Relaxed structures from a DFT study of the intrinsic stacking fault on (111) in a random diamond-cubic Ge0.833Sn0.167 alloy

They can include metastable forms and reference structures, such as a clean host or a free molecule. Learned potentials proposed many of the starting structures, and made any amorphous part.

The alloy (Ge120Sn24), relaxed in r2SCAN:
144
Lattice="12.3631 -7.1378 0 0 14.2756 0 -2.0605 1.1896 20.2228" pbc="T T T"
Ge 4.123 2.366 0.295
Ge 6.268 5.86 0.32
Ge 6.165 -1.186 0.425
Ge 2.135 -1.149 0.429
Ge 8.093 2.268 0.443
Ge 0.042 2.384 0.4
Sn 10.303 6.07 0.445
Ge 8.176 9.546 0.391
Ge 10.242 -1.186 0.471
Ge 1.956 5.838 0.482
Sn 0.118 9.451 0.507
Ge 4.169 9.663 0.486
Ge 0.093 2.337 2.879
Sn 4.126 2.33 2.923
Ge 8.275 2.339 2.932
Sn 6.14 5.884 2.94
Ge 8.132 9.577 2.862
Ge 6.184 -1.223 2.96
Ge 10.287 -1.047 2.967
Ge 1.944 5.965 2.994
Ge 4.072 9.557 2.98
Ge 2.114 13.025 2.966
Ge 10.449 5.898 3.06
Ge 0.016 9.52 3.132
Ge 0.114 0.005 3.691
Sn 10.304 -3.552 3.772
Ge 4.135 -0.121 3.83
Ge 8.211 0.009 3.795
Ge 6.291 3.45 3.814
Ge 10.296 3.526 3.826
Ge 2.008 3.622 3.823
Ge 3.989 7.18 3.787
Ge 2.051 10.693 3.844
Ge 6.142 10.684 3.771
Ge -0.046 7.179 3.86
Sn 8.356 7.2 3.923
Ge 6.296 10.612 6.234
Ge 8.224 -0.052 6.282
Ge 4.149 0.074 6.31
Sn 0.015 0.152 6.292
Ge 10.17 3.466 6.304
Ge 2.046 3.656 6.3
Ge -0.042 7.118 6.337
Ge 4.11 7.164 6.286
Ge 2.088 10.555 6.304
Ge 10.294 -3.555 6.412
Sn 6.197 3.563 6.415
Ge 8.271 7.175 6.53
Ge 8.237 -2.397 7.043
Ge -0.013 4.762 7.099
Ge 2.054 8.237 7.142
Sn -0.038 11.803 7.147
Sn 4.179 -2.411 7.163
Ge 6.224 1.066 7.229
Ge 10.232 1.126 7.153
Ge 2.178 1.341 7.15
Ge 4.039 4.857 7.155
Ge 6.175 8.301 7.178
Ge 10.236 -5.846 7.327
Ge 8.331 4.815 7.273
Ge 10.177 1.189 9.646
Ge 2.107 1.315 9.61
Ge 4.185 4.796 9.638
Ge 2.174 8.283 9.63
Sn 8.15 -2.411 9.666
Ge 6.146 1.166 9.715
Sn 0.045 4.792 9.718
Ge 8.26 4.766 9.735
Ge 6.199 8.274 9.673
Ge -0.123 11.981 9.739
Ge 10.307 8.305 9.798
Ge 4.178 11.827 9.769
Ge 4.134 2.445 10.398
Ge 10.234 -1.11 10.493
Ge 8.19 2.407 10.512
Ge 6.213 5.933 10.507
Sn -0.001 9.518 10.532
Ge 4.178 9.466 10.452
Sn 2.06 -1.135 10.557
Ge 6.062 -1.15 10.64
Ge 0.031 2.297 10.567
Ge 2.243 5.976 10.561
Ge 10.248 5.962 10.619
Ge 8.216 9.4 10.579
Ge 10.255 -1.279 12.916
Ge 0.018 2.343 13.041
Sn 4.137 2.363 13.032
Ge 8.288 2.506 12.999
Ge 2.205 5.878 13.032
Ge 6.26 5.952 13.022
Ge 6.067 -1.244 13.103
Ge 10.308 5.998 13.112
Sn 4.081 9.474 13.075
Ge 8.227 9.488 13.054
Ge -0.033 9.658 13.142
Ge 2.006 -1.122 13.182
Ge 10.312 -3.622 13.697
Sn 0.013 7.116 13.757
Ge 6.235 -3.564 13.925
Sn 8.209 0.044 13.909
Ge 1.983 3.579 13.933
Ge 6.279 3.628 13.876
Ge 10.296 3.643 13.925
Ge 4.214 6.986 13.922
Ge 8.26 7.163 13.909
Ge 1.975 10.827 13.942
Ge 4.086 -0.094 13.998
Ge -0.028 0.035 13.961
Sn 10.377 -3.652 16.335
Ge 2.121 3.543 16.43
Ge 6.202 3.566 16.353
Ge 10.297 3.616 16.428
Ge 4.271 7.031 16.377
Ge 8.257 7.129 16.401
Ge 6.062 10.675 16.399
Ge 2.046 10.891 16.389
Ge 0.015 14.263 16.439
Ge 4.132 0.016 16.464
Ge 8.159 0.164 16.528
Sn -0.129 7.073 16.484
Ge 8.213 4.761 17.103
Ge 4.186 4.707 17.215
Ge 6.213 8.319 17.212
Sn 2.177 8.409 17.152
Ge 4.09 -2.329 17.273
Ge 2.071 1.168 17.252
Ge 6.115 1.262 17.292
Ge 10.329 8.188 17.282
Ge -0.003 11.932 17.268
Sn 8.153 -2.32 17.351
Ge 10.17 1.291 17.359
Ge 0.118 4.644 17.367
Ge 4.108 4.703 19.72
Sn 8.13 4.678 19.711
Ge 6.094 8.42 19.713
Ge 4.125 -2.321 19.794
Ge 10.258 1.046 19.834
Ge -1.932 1.242 19.773
Ge 2.094 1.194 19.767
Ge 6.128 1.151 19.81
Ge 0.005 4.714 19.828
Ge 0.118 11.988 19.777
Sn 2.032 8.35 19.907
Ge 8.224 -2.391 19.976

The alloy (Ge120Sn24), relaxed in r2SCAN:
144
Lattice="12.3631 -7.1378 0 0 14.2756 0 0 -2.3793 20.2214" pbc="T T T"
Ge 6.164 -1.187 0.255
Ge 8.081 2.297 0.31
Ge 10.202 -1.203 0.44
Ge 2.1 -1.14 0.361
Ge 10.288 6.093 0.408
Ge 8.209 -4.756 0.474
Ge 12.344 -4.796 0.46
Ge 4.124 2.336 0.458
Sn 1.963 5.837 0.472
Ge 6.354 5.851 0.483
Sn 0.093 9.483 0.469
Ge 4.224 9.693 0.511
Ge 2.156 -1.209 2.854
Sn 6.178 -1.231 2.894
Ge 10.347 -1.194 2.935
Sn 8.146 2.329 2.931
Ge 10.223 6.051 2.871
Ge 8.229 -4.796 2.995
Ge 4.048 2.412 2.985
Ge 0.008 2.498 2.958
Ge 6.178 5.917 2.978
Ge 4.18 9.498 3.012
Ge 2.039 5.939 3.107
Ge 0.172 9.448 3.084
Ge 2.171 10.74 3.71
Ge 10.285 -3.553 3.766
Ge 8.342 -0.108 3.798
Sn 0.025 0.02 3.807
Ge 4.074 0.065 3.808
Ge 2.031 3.602 3.844
Ge 4.12 7.105 3.765
Ge 8.211 7.11 3.786
Ge 6.202 -3.664 3.862
Ge 12.36 -0.043 3.873
Ge 6.049 3.6 3.866
Sn 10.41 3.63 3.859
Ge 4.15 6.978 6.245
Ge 8.356 7.044 6.246
Ge 10.292 -3.613 6.264
Ge 6.215 -3.479 6.329
Ge 12.232 -0.103 6.335
Ge 4.107 0.093 6.293
Ge 2.025 3.548 6.329
Ge 6.166 3.594 6.339
Sn 2.072 10.876 6.306
Ge 12.361 -7.119 6.435
Sn 8.253 0.001 6.403
Ge 10.328 3.607 6.486
Ge 10.298 -5.954 7.041
Ge 2.055 1.2 7.106
Ge 4.106 4.68 7.146
Sn 2.037 8.238 7.134
Sn 6.225 8.297 7.145
Ge 8.296 -2.493 7.228
Ge 12.297 -2.447 7.158
Ge 4.239 -2.215 7.16
Ge 6.096 1.284 7.172
Ge 8.243 4.733 7.182
Ge 10.385 1.257 7.265
Ge 12.282 4.861 7.325
Ge 4.167 -2.248 9.618
Ge 4.226 4.723 9.633
Sn 10.215 -5.974 9.667
Ge 8.211 -2.401 9.715
Ge 12.237 -2.383 9.652
Sn 2.113 1.224 9.722
Ge 6.245 1.223 9.651
Ge 10.318 1.202 9.729
Ge 8.264 4.704 9.672
Ge 1.943 8.409 9.732
Ge 12.361 4.735 9.793
Ge 6.228 8.256 9.754
Ge 6.201 -1.129 10.409
Ge 6.239 5.896 10.443
Ge 12.305 -4.682 10.501
Ge 10.251 -1.159 10.514
Ge 8.274 2.363 10.506
Sn 2.055 5.947 10.544
Ge 8.116 -4.726 10.628
Ge 2.087 -1.275 10.565
Ge 4.306 2.413 10.564
Ge 12.311 2.39 10.609
Ge 10.277 5.833 10.574
Sn 4.118 9.573 10.561
Ge 12.33 -4.856 12.924
Ge 2.075 -1.233 13.039
Sn 6.206 -1.214 13.042
Ge 10.343 -1.061 13.004
Ge 4.268 2.314 13.034
Ge 8.322 2.38 13.016
Ge 10.289 5.916 13.044
Ge 8.117 -4.828 13.092
Sn 6.142 5.899 13.065
Ge 0.004 9.566 13.105
Ge 2.02 6.076 13.157
Ge 4.058 9.581 13.185
Ge 0.008 -0.061 13.699
Sn 2.079 3.538 13.802
Sn 10.265 -3.539 13.873
Ge 4.045 0.011 13.912
Ge 8.336 0.07 13.896
Ge 12.351 0.08 13.924
Ge 6.283 3.416 13.92
Ge 10.316 3.595 13.898
Ge 8.296 7.127 13.919
Ge 4.033 7.25 13.934
Ge 6.139 -3.674 14
Ge 2.024 10.74 13.972
Sn 0.062 -0.099 16.337
Ge 4.176 -0.022 16.402
Ge 8.252 0.019 16.381
Ge 12.352 0.06 16.422
Ge 6.339 3.462 16.375
Ge 10.305 3.564 16.388
Ge 8.125 7.082 16.394
Ge 4.11 7.31 16.378
Ge 6.185 -3.562 16.464
Ge 10.214 -3.425 16.479
Sn 1.943 3.488 16.542
Ge 2.059 10.699 16.457
Ge 10.277 1.216 17.124
Ge 4.122 -2.377 17.233
Ge 8.185 -2.311 17.237
Ge 6.209 1.155 17.238
Sn 4.263 4.837 17.167
Sn 10.203 -5.9 17.344
Ge 12.205 -2.274 17.305
Ge 12.354 4.612 17.307
Ge 8.275 4.735 17.252
Ge 2.069 8.357 17.264
Ge 6.163 8.352 17.257
Ge 2.174 1.027 17.379
Ge 4.131 -2.358 19.742
Ge 8.189 -2.402 19.729
Sn 10.186 1.259 19.744
Ge 6.236 -5.919 19.771
Ge 12.2 -2.461 19.763
Ge 2.056 0.984 19.841
Ge 6.115 1.161 19.758
Ge 8.258 4.808 19.788
Ge 2.199 8.406 19.773
Ge 0.001 11.895 19.817
Sn 4.259 4.829 19.923
Ge 10.273 -5.971 19.969

The alloy (Ge120Sn24), relaxed in r2SCAN:
144
Lattice="12.3631 -7.1378 0 0 14.2756 0 2.0605 1.1896 20.2209" pbc="T T T"
Ge 8.143 2.304 0.316
Ge 10.254 6.081 0.306
Ge 12.319 -4.749 0.398
Ge 6.247 -1.17 0.42
Ge 4.166 2.396 0.388
Sn 2.028 13.109 0.392
Ge 10.257 -1.164 0.491
Ge 1.936 5.848 0.471
Ge 6.341 5.836 0.506
Ge 0.052 9.434 0.461
Ge 8.233 9.522 0.451
Sn 4.144 9.629 0.498
Ge 12.282 -4.706 2.865
Ge 4.228 2.346 2.872
Sn 8.226 2.321 2.935
Ge 12.448 2.352 2.949
Sn 10.222 5.937 2.926
Ge 6.235 -1.259 2.959
Ge 10.296 -1.208 3.003
Ge 6.14 5.957 3.01
Ge 2.032 6.055 2.961
Ge 8.174 9.504 2.963
Ge 2.211 13.015 3.027
Ge 4.12 9.549 3.128
Ge 10.257 -3.608 3.739
Ge 4.232 0.002 3.668
Ge 10.418 3.471 3.745
Ge 12.341 0.013 3.805
Sn 2.078 3.571 3.796
Ge 6.134 3.621 3.846
Ge 4.09 7.174 3.793
Ge 6.175 10.683 3.834
Ge 8.242 -0.123 3.855
Ge 8.115 7.185 3.87
Sn 12.484 7.185 3.904
Ge 2.066 10.678 3.877
Ge 10.409 -3.672 6.214
Ge 12.347 -0.049 6.287
Sn 4.131 0.149 6.276
Ge 8.258 0.073 6.324
Ge 6.161 3.654 6.317
Ge 4.083 7.119 6.295
Ge 8.232 7.168 6.341
Ge 1.931 10.611 6.338
Ge 6.212 10.551 6.298
Ge 2.055 3.579 6.426
Sn 10.317 3.572 6.364
Ge 12.395 7.169 6.517
Ge 12.35 -2.401 7.03
Ge 4.104 4.772 7.099
Ge 6.163 8.239 7.147
Ge 1.997 8.261 7.149
Sn 8.299 -2.416 7.164
Ge 10.339 1.078 7.211
Ge 6.286 1.337 7.163
Ge 8.16 4.849 7.161
Ge 10.305 8.303 7.186
Sn 4.092 11.806 7.157
Ge 1.992 1.285 7.326
Ge 12.44 4.816 7.272
Ge 6.223 1.312 9.623
Ge 8.306 4.791 9.641
Ge 1.939 8.326 9.644
Ge 6.287 8.284 9.633
Sn 12.27 -2.413 9.656
Ge 10.262 1.171 9.7
Sn 4.167 4.797 9.717
Ge 12.377 4.766 9.733
Ge 10.326 8.275 9.677
Ge 4.002 11.98 9.749
Ge 8.298 -2.449 9.77
Ge 2.066 1.165 9.797
Ge 8.256 2.444 10.406
Ge 8.3 9.465 10.446
Ge 12.307 2.405 10.498
Ge 10.334 5.93 10.502
Ge 1.994 6.028 10.487
Sn 4.122 9.516 10.544
Ge 12.344 -4.874 10.579
Sn 6.182 -1.138 10.574
Ge 10.188 -1.148 10.63
Ge 4.151 2.3 10.571
Ge 6.365 5.978 10.562
Ge 2.008 13.1 10.619
Ge 2.021 5.86 12.909
Ge 4.142 2.345 13.048
Sn 8.265 2.368 13.042
Ge 12.4 2.504 12.983
Ge 6.326 5.883 13.034
Ge 10.382 5.947 13.01
Ge 12.358 -4.786 13.051
Ge 10.196 -1.243 13.097
Sn 8.205 9.475 13.068
Ge 2.068 13.139 13.113
Ge 6.127 -1.128 13.2
Ge 4.094 9.652 13.155
Ge 2.075 3.523 13.699
Sn 4.131 7.112 13.785
Ge 10.362 -3.57 13.913
Sn 12.339 0.044 13.899
Ge 6.106 3.585 13.937
Ge 10.404 3.636 13.897
Ge 8.342 6.986 13.905
Ge 12.372 7.161 13.895
Ge 2.043 10.774 13.891
Ge 8.212 -0.093 13.99
Ge 4.094 0.038 13.981
Ge 6.101 10.819 13.965
Sn 2.134 3.503 16.335
Ge 10.183 -3.611 16.386
Ge 8.262 0.021 16.449
Ge 6.241 3.556 16.437
Ge 10.326 3.582 16.387
Ge 8.394 7.032 16.352
Ge 12.354 7.128 16.38
Ge 2.033 10.741 16.374
Ge 6.172 10.88 16.419
Ge 4.127 -0.007 16.471
Ge 12.289 0.164 16.515
Sn 3.986 7.068 16.523
Ge 12.357 4.771 17.118
Ge 8.296 4.735 17.233
Ge 10.317 8.312 17.228
Sn 6.315 8.386 17.163
Ge 4.075 11.901 17.219
Ge 8.236 -2.321 17.258
Sn 12.261 -2.317 17.343
Ge 2.041 1.064 17.252
Ge 6.213 1.186 17.251
Ge 10.248 1.257 17.273
Ge 4.239 4.631 17.412
Ge 1.918 8.447 17.371
Ge 14.313 -5.855 19.728
Ge 8.249 4.738 19.746
Sn 12.355 4.759 19.744
Ge 4.018 11.838 19.701
Ge 8.356 -2.294 19.765
Ge 6.293 1.235 19.762
Ge 10.302 1.175 19.779
Ge 10.268 8.372 19.754
Ge 14.367 1.156 19.865
Ge 4.103 4.68 19.887
Sn 6.221 8.183 19.913
Ge 12.336 -2.343 19.966

The alloy (Ge120Sn24), relaxed in r2SCAN:
144
Lattice="12.3631 -7.1378 0 0 14.2756 0 0 -2.3793 20.2209" pbc="T T T"
Ge 6.179 1.182 0.263
Ge 8.071 4.829 0.263
Ge 10.287 -5.928 0.407
Ge 8.218 -2.375 0.419
Ge 12.357 -2.42 0.431
Ge 4.209 -2.333 0.356
Ge 10.204 1.025 0.44
Ge 2.096 1.198 0.421
Sn 0.077 11.989 0.378
Ge 4.133 4.578 0.479
Sn 1.961 8.362 0.464
Ge 6.342 8.427 0.524
Ge 10.225 -5.886 2.905
Ge 4.142 -2.38 2.88
Ge 8.232 -2.41 2.92
Ge 10.343 0.99 2.915
Ge 2.136 1.234 2.927
Sn 6.191 1.179 2.907
Ge 0.018 4.722 2.946
Sn 8.138 4.845 2.891
Ge 4.078 4.746 2.975
Ge 6.175 8.416 3.026
Ge 0.15 11.813 2.968
Ge 2.042 8.298 3.097
Ge 10.292 -3.551 3.742
Ge 8.329 -0.105 3.745
Ge 2.163 10.685 3.716
Sn 12.361 -7.138 3.831
Ge 6.174 -3.494 3.792
Ge 4.06 -0.065 3.792
Sn 10.379 3.454 3.837
Ge 2.055 3.572 3.791
Ge 0.005 7.047 3.818
Ge 4.129 7.117 3.761
Ge 8.221 7.288 3.812
Ge 6.059 3.618 3.895
Ge 10.282 -3.62 6.265
Ge 6.197 -3.445 6.299
Ge 12.233 -0.116 6.312
Ge 4.106 0.075 6.295
Ge 2.025 3.553 6.307
Ge 4.146 6.963 6.257
Ge 8.36 7.069 6.274
Sn 2.079 10.862 6.323
Sn 8.253 0.002 6.378
Ge 6.177 3.589 6.37
Ge 12.348 -7.106 6.463
Ge 10.33 3.565 6.48
Ge 10.295 -5.945 7.087
Ge 12.294 -2.452 7.149
Ge 2.057 1.203 7.098
Sn 6.214 8.32 7.134
Ge 8.285 -2.489 7.219
Ge 4.234 -2.217 7.188
Ge 6.096 1.27 7.18
Ge 4.106 4.67 7.158
Ge 8.26 4.731 7.18
Sn 2.03 8.22 7.151
Ge 10.388 1.231 7.272
Ge 12.276 4.853 7.31
Ge 12.241 -2.382 9.646
Ge 4.164 -2.253 9.639
Ge 4.227 4.72 9.641
Sn 10.215 -5.968 9.703
Ge 8.206 -2.395 9.711
Sn 2.117 1.23 9.717
Ge 6.245 1.218 9.66
Ge 10.318 1.189 9.732
Ge 8.276 4.707 9.671
Ge 6.222 8.273 9.748
Ge 1.939 8.403 9.748
Ge 12.354 4.728 9.784
Ge 6.196 -1.128 10.422
Ge 6.245 5.907 10.425
Ge 12.312 -4.673 10.505
Ge 10.252 -1.165 10.513
Ge 8.279 2.363 10.506
Ge 8.11 -4.713 10.634
Ge 2.079 -1.271 10.556
Ge 4.307 2.413 10.573
Ge 12.305 2.388 10.614
Ge 10.282 5.832 10.592
Sn 2.057 5.944 10.554
Sn 4.113 9.572 10.581
Ge 12.336 -4.84 12.926
Ge 2.07 -1.226 13.029
Ge 10.345 -1.063 13
Ge 4.267 2.316 13.043
Ge 8.328 2.378 13.018
Sn 6.15 5.906 13.05
Ge 8.115 -4.813 13.098
Sn 6.198 -1.212 13.054
Ge 10.295 5.917 13.064
Ge 0.002 9.566 13.111
Ge 2.028 6.08 13.165
Ge 4.059 9.581 13.206
Ge 0.015 -0.045 13.697
Sn 2.082 3.545 13.817
Sn 10.268 -3.533 13.885
Ge 4.034 0.01 13.924
Ge 8.337 0.061 13.892
Ge 12.352 0.074 13.924
Ge 6.289 3.42 13.906
Ge 10.319 3.59 13.922
Ge 8.298 7.138 13.916
Ge 4.046 7.244 13.946
Ge 6.14 -3.67 14.021
Ge 2.019 10.748 13.968
Sn 0.081 -0.07 16.329
Ge 4.163 -0.025 16.419
Ge 8.247 0.004 16.374
Ge 12.347 0.046 16.42
Ge 6.347 3.466 16.356
Ge 10.306 3.558 16.421
Ge 8.129 7.101 16.388
Ge 4.125 7.305 16.394
Ge 2.052 10.704 16.449
Ge 6.185 -3.559 16.489
Ge 10.217 -3.416 16.494
Sn 1.949 3.504 16.556
Ge 10.269 1.186 17.129
Ge 4.111 -2.391 17.244
Ge 6.208 1.155 17.206
Sn 4.28 4.827 17.179
Ge 8.273 4.759 17.236
Ge 2.064 8.356 17.226
Sn 10.216 -5.89 17.33
Ge 8.186 -2.316 17.273
Ge 12.209 -2.275 17.338
Ge 12.361 4.649 17.291
Ge 6.171 8.362 17.281
Ge 2.18 1.06 17.41
Ge 4.121 -2.357 19.733
Ge 6.133 1.141 19.692
Sn 10.194 1.112 19.731
Ge 8.26 4.815 19.742
Ge 2.202 8.413 19.689
Ge 12.213 -2.452 19.793
Ge 8.186 -2.432 19.759
Ge 0.01 -2.205 19.765
Ge 6.227 8.336 19.784
Ge 10.27 -5.94 19.935
Ge 2.064 1.146 19.866
Sn 4.282 4.686 19.921

The alloy (Ge120Sn24), relaxed in r2SCAN:
144
Lattice="12.3631 -7.1378 0 0 14.2756 0 2.0605 1.1896 20.2225" pbc="T T T"
Ge 2.075 1.18 0.339
Ge 6.186 1.186 0.252
Ge 8.093 4.835 0.281
Ge 4.186 -2.37 0.385
Ge 12.339 -2.399 0.411
Ge 10.285 8.342 0.399
Sn 0.086 11.978 0.432
Ge 8.209 -2.357 0.465
Ge 10.193 1.039 0.461
Ge 4.158 4.597 0.468
Sn 1.962 8.367 0.457
Ge 6.348 8.412 0.495
Ge 2.094 1.086 2.803
Ge 12.282 -2.332 2.909
Ge 10.325 1.106 2.948
Sn 6.193 1.187 2.892
Sn 8.266 4.819 2.916
Ge 10.23 8.385 2.898
Ge 4.088 11.814 2.924
Ge 8.212 -2.369 2.989
Ge 12.414 4.595 3.038
Ge 4.203 4.822 2.955
Ge 6.213 8.393 2.985
Ge 2.049 8.297 3.086
Ge 4.045 -0.103 3.646
Ge 10.279 -3.561 3.717
Ge 10.375 3.444 3.722
Ge 8.333 -0.034 3.84
Ge 12.354 -0.021 3.816
Sn 2.064 3.534 3.787
Sn 12.334 7.093 3.847
Ge 4.16 7.179 3.778
Ge 6.161 10.723 3.788
Ge 6.141 3.636 3.874
Ge 8.245 7.286 3.852
Ge 2.08 10.632 3.859
Ge 10.415 -3.662 6.215
Ge 12.339 -0.065 6.313
Sn 4.093 0.134 6.265
Ge 8.273 0.096 6.327
Ge 6.176 3.671 6.346
Ge 4.109 7.125 6.299
Ge 8.27 7.183 6.346
Ge 1.964 10.612 6.342
Ge 6.188 10.551 6.276
Ge 2.05 3.58 6.432
Sn 10.309 3.56 6.364
Ge 12.385 7.164 6.49
Sn 8.286 -2.411 7.135
Ge 12.35 -2.406 7.066
Ge 6.271 1.337 7.138
Ge 4.105 4.777 7.1
Ge 6.184 8.244 7.146
Ge 2.005 8.258 7.147
Ge 10.345 1.08 7.244
Ge 12.445 4.81 7.25
Ge 8.175 4.863 7.185
Ge 10.322 8.314 7.203
Sn 4.102 11.81 7.2
Ge 1.975 1.284 7.32
Ge 6.211 1.306 9.605
Ge 1.942 8.323 9.645
Ge 6.295 8.287 9.635
Ge 8.291 -2.447 9.749
Sn 12.271 -2.417 9.687
Ge 10.264 1.176 9.724
Sn 4.165 4.801 9.717
Ge 8.311 4.796 9.66
Ge 12.376 4.762 9.717
Ge 10.335 8.279 9.69
Ge 2.053 1.16 9.793
Ge 4.006 11.978 9.784
Ge 8.242 2.438 10.404
Ge 8.304 9.47 10.443
Ge 12.314 2.408 10.508
Ge 10.342 5.93 10.509
Ge 1.996 6.029 10.502
Ge 12.344 -4.878 10.605
Ge 10.174 -1.151 10.629
Sn 6.187 -1.133 10.582
Ge 4.141 2.298 10.556
Ge 6.363 5.979 10.569
Sn 4.122 9.507 10.555
Ge 1.997 13.095 10.617
Ge 2.025 5.862 12.924
Ge 4.133 2.345 13.033
Sn 8.253 2.356 13.043
Ge 12.407 2.507 12.995
Ge 6.323 5.883 13.043
Ge 10.388 5.946 13.016
Ge 12.358 -4.789 13.076
Ge 10.179 -1.248 13.095
Sn 8.208 9.475 13.063
Ge 2.06 13.137 13.111
Ge 6.127 -1.122 13.205
Ge 4.092 9.648 13.166
Ge 2.078 3.526 13.712
Sn 4.136 7.113 13.812
Ge 10.358 -3.567 13.923
Sn 12.328 0.039 13.884
Ge 6.096 3.58 13.934
Ge 10.397 3.629 13.887
Ge 8.349 6.987 13.903
Ge 12.377 7.157 13.919
Ge 2.051 10.783 13.917
Ge 8.208 -0.098 14.018
Ge 4.084 0.043 13.963
Ge 6.107 10.821 13.952
Ge 10.188 -3.603 16.395
Ge 4.115 0 16.444
Sn 2.143 3.503 16.35
Ge 6.228 3.544 16.434
Ge 10.312 3.574 16.373
Ge 8.408 7.036 16.351
Ge 12.362 7.125 16.409
Ge 2.044 10.759 16.411
Ge 6.187 10.888 16.399
Ge 8.255 0.013 16.485
Ge 12.281 0.157 16.494
Sn 4.002 7.08 16.552
Ge 12.332 4.757 17.129
Ge 6.181 1.168 17.249
Ge 8.277 4.728 17.209
Ge 10.334 8.325 17.228
Sn 6.337 8.403 17.157
Ge 4.118 11.93 17.221
Ge 8.235 -2.335 17.295
Sn 12.268 -2.317 17.341
Ge 2.048 1.067 17.279
Ge 10.253 1.254 17.276
Ge 1.902 8.444 17.339
Ge 4.247 4.642 17.42
Ge 6.188 1.188 19.738
Ge 2.051 1.336 19.744
Ge 8.213 4.719 19.694
Sn 12.268 4.686 19.733
Ge 10.328 8.377 19.73
Ge 4.249 11.98 19.683
Ge 8.29 -2.368 19.807
Ge 10.25 1.14 19.763
Ge 14.262 1.136 19.794
Ge 12.314 -2.367 19.949
Ge 4.129 4.728 19.878
Sn 6.336 8.263 19.893

The alloy (Ge120Sn24), relaxed in r2SCAN:
144
Lattice="12.3631 -7.1378 0 0 14.2756 0 -2.0605 1.1896 20.2222" pbc="T T T"
Ge 10.316 -5.94 0.339
Ge 6.174 1.164 0.255
Ge 8.096 4.812 0.253
Ge 8.2 -2.356 0.419
Ge 4.178 -2.344 0.406
Ge 2.089 1.196 0.404
Ge 0.016 4.747 0.423
Ge 10.193 1.04 0.485
Ge 4.135 4.593 0.454
Sn 1.967 8.37 0.459
Ge 6.332 8.421 0.467
Sn 0.068 11.978 0.477
Ge 10.419 -6.004 2.801
Ge 8.146 -2.341 2.916
Sn 6.135 1.145 2.894
Ge 2.053 1.183 2.91
Sn 8.227 4.671 2.874
Ge 0.137 4.84 2.926
Ge 4.099 4.767 2.942
Ge 6.121 8.433 2.941
Ge 10.343 1.095 2.983
Ge 4.054 11.886 2.956
Ge 2.042 8.348 3.086
Ge 0.039 11.844 3.109
Ge 0.026 -0.008 3.679
Sn 10.347 -3.566 3.755
Ge 6.122 -3.519 3.761
Ge 3.998 -0.059 3.805
Ge 8.3 -0.039 3.83
Ge 10.363 3.442 3.817
Ge 2.093 3.567 3.768
Ge 6.057 3.586 3.789
Ge 0.039 7.138 3.836
Ge 4.116 7.157 3.771
Sn 8.272 7.246 3.873
Ge 2.081 10.674 3.859
Ge 6.287 10.622 6.243
Ge 8.236 -0.07 6.319
Ge 4.113 0.089 6.302
Sn -0.013 0.163 6.296
Ge 10.192 3.443 6.31
Ge 2.069 3.655 6.281
Ge -0.03 7.115 6.336
Ge 4.152 7.145 6.297
Ge 2.094 10.545 6.33
Ge 10.298 -3.553 6.412
Sn 6.171 3.581 6.406
Ge 8.28 7.17 6.505
Ge 8.237 -2.409 7.07
Ge 0 4.756 7.084
Ge 2.076 8.221 7.14
Sn 4.174 -2.397 7.172
Ge 6.212 1.071 7.203
Ge 10.243 1.115 7.177
Ge 2.157 1.35 7.161
Ge 8.335 4.807 7.24
Ge 4.033 4.858 7.202
Ge 6.193 8.302 7.186
Sn -0.034 11.806 7.165
Ge 10.221 -5.839 7.333
Ge 2.099 1.315 9.621
Ge 2.186 8.274 9.63
Sn 8.157 -2.418 9.691
Ge 6.142 1.169 9.699
Ge 10.187 1.187 9.664
Sn 0.057 4.788 9.707
Ge 4.178 4.796 9.673
Ge 8.262 4.761 9.71
Ge 6.21 8.275 9.679
Ge 10.299 8.304 9.802
Ge 4.177 11.833 9.775
Ge -0.12 11.977 9.757
Ge 4.134 2.438 10.409
Ge 4.187 9.467 10.448
Ge 10.252 -1.116 10.495
Ge 8.19 2.406 10.503
Ge 6.224 5.928 10.501
Sn 0.015 9.509 10.543
Sn 2.061 -1.134 10.573
Ge 6.064 -1.146 10.638
Ge 0.025 2.297 10.567
Ge 2.239 5.978 10.585
Ge 10.243 5.957 10.614
Ge 8.22 9.394 10.603
Ge 10.273 -1.281 12.918
Ge 0.013 2.343 13.039
Sn 4.138 2.357 13.045
Ge 8.283 2.508 12.992
Ge 6.272 5.945 13.012
Ge 6.063 -1.243 13.104
Ge 2.198 5.884 13.054
Ge 10.304 5.998 13.108
Sn 4.089 9.474 13.071
Ge 8.232 9.484 13.074
Ge 2.006 -1.124 13.197
Ge -0.023 9.648 13.155
Ge 10.315 -3.617 13.708
Sn 0.009 7.116 13.814
Ge 6.237 -3.564 13.931
Sn 8.214 0.04 13.882
Ge 1.976 3.577 13.931
Ge 6.276 3.633 13.889
Ge 10.296 3.642 13.909
Ge 4.229 6.983 13.904
Ge 8.257 7.156 13.922
Ge 4.083 -0.096 14.018
Ge -0.036 0.038 13.958
Ge 1.982 10.822 13.953
Sn 10.374 -3.642 16.344
Ge 2.104 3.54 16.425
Ge 6.188 3.579 16.374
Ge 10.29 3.619 16.407
Ge 4.283 7.03 16.352
Ge 8.244 7.125 16.417
Ge 6.066 10.677 16.407
Ge 2.055 10.887 16.401
Ge -0.005 14.27 16.435
Ge 4.125 0.018 16.487
Ge 8.158 0.162 16.491
Sn -0.134 7.075 16.553
Ge 8.218 4.753 17.123
Sn 2.206 8.396 17.142
Ge 2.048 1.171 17.249
Ge 4.148 4.722 17.214
Ge 6.209 8.322 17.232
Ge -0.008 11.935 17.238
Ge 4.102 -2.332 17.287
Sn 8.153 -2.307 17.348
Ge 6.13 1.262 17.27
Ge 10.14 1.31 17.348
Ge 10.307 8.198 17.28
Ge 0.119 4.629 17.402
Ge 10.328 -5.811 19.745
Ge 2.052 1.195 19.741
Ge 4.08 4.704 19.701
Sn 8.157 4.674 19.726
Ge 6.206 8.372 19.732
Ge 0.118 11.992 19.71
Ge 4.149 -2.359 19.791
Ge 6.132 1.147 19.757
Ge 10.143 1.141 19.806
Ge 0.007 4.717 19.854
Sn 2.21 8.257 19.876
Ge 8.214 -2.354 19.959
